Relaxed surfaces of Nb3SeS3 (P21/m)

Miller indices refer to the conventional cell with roughly a = 9.7 Å, b = 3.4 Å, c = 9.7 Å, beta = 120.0°. A slab's termination, or an adsorbate's site, needn't be the most stable one. Unless it was free, the lattice is the bulk crystal's, which may come from another functional.

A (31-3) slab (30 Nb, 30 S and 10 Se atoms), relaxed in r2SCAN:
70
Lattice="9.6131 0 0 4.6062 13.2975 0 0 0 26.5698" pbc="T T F"
S 3.397 1.493 7.35
S 6.64 3.116 8.1
S 9.278 11.853 8.304
Se 11.077 7.207 8.427
Nb 5.705 0.955 8.611
Nb 1.97 2.807 8.796
Nb 9.915 9.446 8.866
Se 7.469 8.874 9.012
S 9.528 4.267 9.315
Nb 2.996 0.151 9.357
Nb 8.822 6.779 9.455
S 12.161 13.03 9.499
S 3.641 4.27 9.599
Nb 8.195 2.065 9.652
S 6.649 5.738 10.254
S 1.001 1.224 10.353
Nb 5.962 3.397 10.492
S 4.68 1.108 10.735
Nb 11.431 5.338 10.834
Nb 10.03 11.966 10.832
Se 11.374 9.773 10.885
Se 7.474 11.546 11.228
Nb 8.785 9.307 11.275
Nb 2.765 2.713 11.376
Nb 8.301 4.614 11.721
S 3.572 6.835 11.721
S 9.544 6.868 11.719
S 7.605 2.273 11.96
S 6.635 8.39 12.49
S 10.619 3.853 12.632
Nb 5.965 6.055 12.606
S 4.708 3.785 12.76
Se 11.348 12.405 13.041
Nb 5.436 1.327 13.142
Nb 11.46 7.973 13.056
Nb 8.784 11.97 13.428
Se 2.871 0.892 13.529
Nb 2.76 5.325 13.514
S 9.512 9.512 13.809
S 3.6 9.445 13.938
Nb 8.254 7.242 13.964
S 7.584 4.908 14.079
S 6.614 11.024 14.61
S 10.647 6.462 14.849
Nb 5.918 8.683 14.849
S 4.675 6.43 14.851
Nb 11.455 10.584 15.194
Se 6.745 1.751 15.342
Nb 5.434 3.99 15.295
Nb 4.19 1.332 15.738
Se 2.846 3.524 15.685
Nb 2.789 7.96 15.736
S 9.539 12.19 15.835
Nb 8.258 9.9 16.078
S 13.218 12.074 16.217
S 7.571 7.56 16.315
Nb 6.024 11.233 16.918
S 10.578 9.027 16.97
S 2.059 0.267 17.071
Nb 5.397 6.519 17.114
Nb 11.223 13.147 17.213
S 4.691 9.03 17.255
Se 6.75 4.424 17.558
Nb 4.305 3.852 17.704
Nb 12.249 10.49 17.774
Nb 8.514 12.342 17.959
Se 3.142 6.091 18.143
S 4.942 1.445 18.266
S 7.579 10.181 18.47
S 10.822 11.804 19.22

A (310) slab (30 Nb, 30 S and 10 Se atoms), relaxed in r2SCAN:
70
Lattice="9.722 0 0 -4.5546 13.236 0 0 0 26.4541" pbc="T T F"
S 3.664 2.73 7.324
Se 6.945 4.391 7.865
S 0.329 13.043 8.292
Nb 5.961 2.156 8.555
S 1.85 8.422 8.598
Nb 2.239 4.075 8.749
Nb 0.874 10.62 8.9
S -1.482 10.201 8.999
S 0.185 5.536 9.232
Nb 3.221 1.411 9.346
Se 7.92 0.84 9.449
Nb -0.373 8.097 9.381
Nb 8.54 3.321 9.553
S 3.935 5.507 9.557
Se 6.932 7.096 10.057
S 1.228 2.517 10.292
Nb 6.281 4.617 10.419
S 4.946 2.381 10.669
Nb 2.117 6.622 10.767
Nb 0.993 13.153 10.859
S 2.047 10.955 10.96
S -1.447 12.848 11.142
Nb -0.418 10.604 11.229
Nb 3.017 3.972 11.334
Nb -1.072 5.886 11.623
S 0.198 8.128 11.681
S 3.881 8.085 11.684
Se 7.99 3.412 12.004
Se -2.821 9.769 12.321
S 1.254 5.149 12.547
Nb 6.292 7.303 12.562
S 4.989 5.054 12.677
Nb 2.151 9.253 12.989
S 6.604 0.338 13.073
Nb 5.567 2.567 13.113
Nb 4.155 0.041 13.341
S 3.118 2.27 13.381
Nb 3.016 6.59 13.465
S 0.178 10.789 13.777
Nb -1.124 8.541 13.892
S 3.914 10.694 13.907
Se -1.733 6.074 14.133
Se -2.823 12.431 14.45
S 4.969 7.715 14.773
S 1.286 7.758 14.77
Nb 6.239 9.957 14.831
Nb 2.15 11.871 15.12
Nb 5.586 5.239 15.225
S 6.614 2.995 15.312
S 3.12 4.888 15.495
Nb 4.175 2.69 15.595
Nb 3.051 9.221 15.687
S 4.776 0.226 15.786
Nb -1.113 11.226 16.035
S 8.494 0.09 16.162
Se -1.765 8.747 16.397
S 1.232 10.336 16.897
Nb -3.373 12.522 16.901
Se 1.802 1.767 17.005
Nb 6.5 1.196 17.108
Nb 5.54 7.746 17.073
S 4.983 10.307 17.222
S 6.649 5.642 17.456
Nb 4.293 5.223 17.555
Nb 2.928 11.768 17.705
Nb 3.761 0.451 17.9
S 3.317 7.421 17.856
S 4.838 2.8 18.162
Se -1.778 11.452 18.589
S 1.504 13.113 19.13

A (013) slab (30 Nb, 30 S and 10 Se atoms), relaxed in r2SCAN:
70
Lattice="9.9181 0 0 4.853 13.1295 0 0 0 26.6695" pbc="T T F"
Se 11.23 11.758 7.344
S 7.833 10.146 8.152
S 4.991 1.536 8.416
S 3.391 6.101 8.703
Nb 8.778 12.306 8.689
Nb 12.78 10.491 8.925
Nb 4.389 3.924 9.033
S 6.732 4.389 9.19
S 4.91 9.017 9.437
Nb 6.705 0.009 9.495
Se 10.967 8.881 9.499
Nb 5.578 6.466 9.575
S 2.123 0.385 9.666
Nb 6.315 11.188 9.73
S 7.822 7.487 10.295
Nb 8.547 9.826 10.524
Se 13.736 12.21 10.544
S 9.868 12.062 10.761
Nb 2.983 7.914 10.902
Nb 4.278 1.369 10.974
S 3.179 3.549 11.062
S 6.699 1.761 11.311
Nb 5.625 3.978 11.393
Nb 11.821 10.525 11.431
Se 11.026 6.279 11.636
S 4.884 6.424 11.849
Nb 6.207 8.621 11.792
S 6.936 10.948 12.034
S 7.835 4.821 12.527
Nb 8.518 7.154 12.644
S 9.852 9.382 12.743
Se 3.795 9.493 12.825
Nb 2.941 5.238 13.118
S 3.197 0.918 13.166
Nb 9.137 11.852 13.18
Nb 5.634 1.277 13.49
S 11.574 12.211 13.504
Nb 11.83 7.891 13.552
Se 10.976 3.636 13.844
S 4.919 3.748 13.926
Nb 6.253 5.975 14.025
S 6.936 8.308 14.143
S 7.835 2.181 14.636
S 9.887 6.705 14.82
Nb 8.564 4.509 14.877
Se 3.745 6.85 15.034
Nb 2.95 2.604 15.238
Nb 9.146 9.152 15.276
S 8.072 11.368 15.358
S 11.592 9.58 15.607
Nb 10.493 11.76 15.695
Nb 11.788 5.215 15.767
S 4.903 1.067 15.908
Se 1.035 0.92 16.125
Nb 6.225 3.304 16.145
S 6.949 5.643 16.375
Nb 8.456 1.941 16.94
S 12.648 12.744 17.003
Nb 9.193 6.664 17.094
S 9.861 4.112 17.233
Se 3.804 4.248 17.17
Nb 8.066 13.121 17.174
S 8.039 8.741 17.48
Nb 10.382 9.205 17.636
Nb 1.991 2.639 17.744
Nb 5.993 0.823 17.981
S 11.38 7.028 17.967
S 9.78 11.594 18.254
S 6.939 2.984 18.518
Se 3.541 1.372 19.325

A (10-1) slab (12 Nb, 12 S and 4 Se atoms), relaxed in r2SCAN with the first 11 atoms held:
28
Lattice="3.3915 0 0 0 9.6131 0 0 0 30.3782" pbc="T T F"
Nb 0.848 8.788 12.43
Se 0.848 1.736 12.985
Se 2.544 7.476 13.872
Nb 2.544 0.425 14.427
S 2.544 2.57 15.952
S 0.848 9.317 16.275
S 0.848 5.615 16.426
Nb 2.544 7.381 16.661
Nb 0.848 3.255 17.597
Nb 2.544 0.95 17.822
Nb 0.848 6.437 18.757
S 2.544 7.68 7.429
S 0.848 4.721 7.638
S 0.848 1.192 7.846
Nb 2.544 2.938 8.249
Nb 0.848 8.405 9.042
Nb 2.544 5.977 9.179
Nb 0.848 1.903 10.252
S 2.544 3.679 10.553
S 2.544 9.581 10.585
S 0.848 6.713 10.82
S 2.544 8.199 19
S 2.544 4.507 19.15
S 0.848 1.636 19.472
Nb 0.848 3.749 21.068
Se 0.848 6.373 21.603
Se 2.544 2.445 22.561
Nb 2.544 4.915 22.841

A (100) slab (12 Nb, 12 S and 4 Se atoms), relaxed in r2SCAN with the first 10 atoms held:
28
Lattice="3.3915 0 0 0 9.722 0 0 0 30.3063" pbc="T T F"
Nb 2.544 4.162 12.626
S 2.544 6.604 13.007
S 0.848 3.118 14.07
Nb 0.848 5.56 14.451
Se 0.848 7.971 15.856
S 2.544 4.984 16.338
S 2.544 1.257 16.527
Nb 0.848 3.031 16.703
Nb 2.544 8.62 17.694
Nb 0.848 6.269 17.849
Se 0.848 2.829 7.403
S 2.544 9.55 7.785
S 2.544 6.005 8.01
Nb 0.848 7.762 8.388
Nb 2.544 3.583 9.212
Nb 0.848 1.103 9.3
Nb 2.544 6.744 10.413
S 0.848 4.8 10.727
S 0.848 8.53 10.677
Se 2.544 1.832 11.133
Nb 2.544 2.134 18.836
S 0.848 3.905 19.022
S 0.848 0.188 19.214
Se 2.544 6.931 19.688
Nb 2.544 9.321 21.166
S 2.544 2.092 21.511
S 0.848 8.275 22.645
Nb 0.848 0.909 22.813

A (001) slab (12 Nb, 12 S and 4 Se atoms), relaxed in r2SCAN with the first 10 atoms held:
28
Lattice="3.3915 0 0 0 9.9181 0 0 0 29.9304" pbc="T T F"
Nb 0.848 8.528 12.356
Nb 2.544 6.243 12.599
Nb 0.848 1.88 13.521
S 2.544 9.839 13.831
Se 2.544 3.787 13.925
S 0.848 6.931 14.242
Nb 0.848 9.133 15.688
S 0.848 1.647 16.142
S 2.544 8.059 17.111
Nb 2.544 0.573 17.565
Nb 0.848 4.397 7.498
S 0.848 6.744 7.737
S 2.544 3.17 8.759
Nb 2.544 5.656 9.189
S 2.544 7.833 10.707
Se 0.848 1.072 11.026
S 0.848 4.931 11.113
Nb 2.544 2.973 11.442
S 2.544 2.692 19.117
Se 0.848 5.807 19.183
S 0.848 9.701 19.423
Nb 2.544 7.725 19.663
Nb 0.848 3.431 20.757
Nb 2.544 1.022 20.908
Nb 0.848 6.544 21.631
S 2.544 4.759 22.233
Se 2.544 8.401 22.243
S 0.848 1.75 22.524

A (110) slab (24 Nb, 24 S and 8 Se atoms), relaxed in r2SCAN:
56
Lattice="9.722 0 0 -4.5546 9.1198 0 0 0 27.8815" pbc="T T F"
S 4.851 1.681 7.432
S 3.648 4.664 7.813
S 1.706 7.578 8.527
Nb 5.892 3.61 8.608
Se 7.876 2.037 8.786
Se -2.787 5.891 8.998
Nb 3.201 2.607 9.052
Nb -0.515 7.201 9.248
Nb 5.492 0.564 9.629
Nb 2.16 5.3 9.616
S 3.056 0.179 9.735
Nb -1.15 4.151 10.074
S 1.208 3.156 10.361
S 4.963 2.815 10.618
S 3.892 6.002 11.11
S 0.192 6.056 11.121
Nb 6.267 4.866 11.437
S 2.018 8.914 11.749
Nb -0.417 8.484 11.845
Nb 3.014 3.827 11.943
Se 7.983 3.071 12.311
Se -2.823 7.199 12.373
Nb 2.134 6.481 12.741
Nb 5.578 1.784 12.804
S 3.144 1.381 12.919
Nb -1.104 5.396 13.192
S 1.278 4.324 13.631
S 4.994 4.172 13.674
S 0.173 7.47 14.208
S 3.889 7.319 14.25
Nb 6.272 6.247 14.689
S 6.578 1.142 14.962
Nb 4.143 0.739 15.078
Nb 3.033 5.162 15.14
Se -1.732 4.444 15.508
Se -2.815 8.572 15.571
Nb 2.154 7.815 15.938
Nb 5.584 3.159 16.037
S 3.15 2.728 16.132
Nb -1.099 6.776 16.444
S 1.276 5.641 16.771
S 4.975 5.586 16.76
S 0.204 8.828 17.264
S 3.959 8.486 17.52
Nb -3.405 7.491 17.808
S 6.666 2.343 18.146
Nb 4.23 1.959 18.253
Nb 3.007 6.342 18.265
Nb 5.682 4.441 18.633
Nb 1.967 9.035 18.829
Se -1.768 5.751 18.883
Se 1.845 0.485 19.095
Nb -0.725 8.032 19.273
S 3.462 4.064 19.354
S 1.519 6.978 20.069
S 4.871 0.841 20.45

A (011) slab (24 Nb, 24 S and 8 Se atoms), relaxed in r2SCAN:
56
Lattice="9.9181 0 0 4.853 8.9646 0 0 0 26.8634" pbc="T T F"
Se 11.199 5.209 7.175
S 4.996 4.769 7.433
S 3.365 2.01 8.008
Nb 8.914 5.89 8.241
S 7.2 7.506 8.311
Nb 5.613 2.672 8.592
S 7.898 3.801 8.731
Nb 11.646 7.129 8.754
S 6.659 0.581 9.106
Nb 3.079 4.523 9.068
Nb 4.236 0.099 9.197
Nb 6.255 5.482 9.525
Se 3.896 6.828 9.975
S 9.822 6.823 10.158
Se 11.027 3.513 10.445
S 4.909 3.659 10.615
Nb 8.569 4.712 10.962
S 3.185 0.75 11.281
Nb 5.615 1.29 11.345
Nb 11.832 5.834 11.401
S 6.963 6.422 11.738
S 7.833 2.575 11.94
Nb 2.971 3.222 12.201
Nb 9.11 7.786 12.336
S 11.55 8.268 12.392
Nb 6.232 4.299 12.705
S 9.864 5.408 13.158
Se 3.76 5.508 13.208
Se 11.011 2.173 13.655
S 4.907 2.274 13.705
Nb 8.539 3.382 14.158
S 8.074 8.378 14.472
Nb 10.514 8.86 14.527
Nb 11.8 4.459 14.663
S 6.938 5.107 14.924
S 7.808 1.26 15.125
Nb 2.939 1.847 15.463
Nb 9.156 6.392 15.518
S 11.586 6.931 15.582
Nb 6.202 2.97 15.902
S 9.863 4.022 16.248
Se 3.744 4.168 16.418
S 4.949 0.858 16.705
Se 0.957 0.854 16.888
Nb 8.516 2.2 17.338
Nb 10.535 7.582 17.666
Nb 1.774 3.158 17.795
S 8.112 7.1 17.757
Nb 3.126 0.552 18.109
S 6.873 3.881 18.132
Nb 9.158 5.009 18.271
S 7.571 0.175 18.553
Nb 5.857 1.791 18.623
S 11.406 5.671 18.855
S 9.775 2.913 19.431
Se 3.572 2.472 19.689
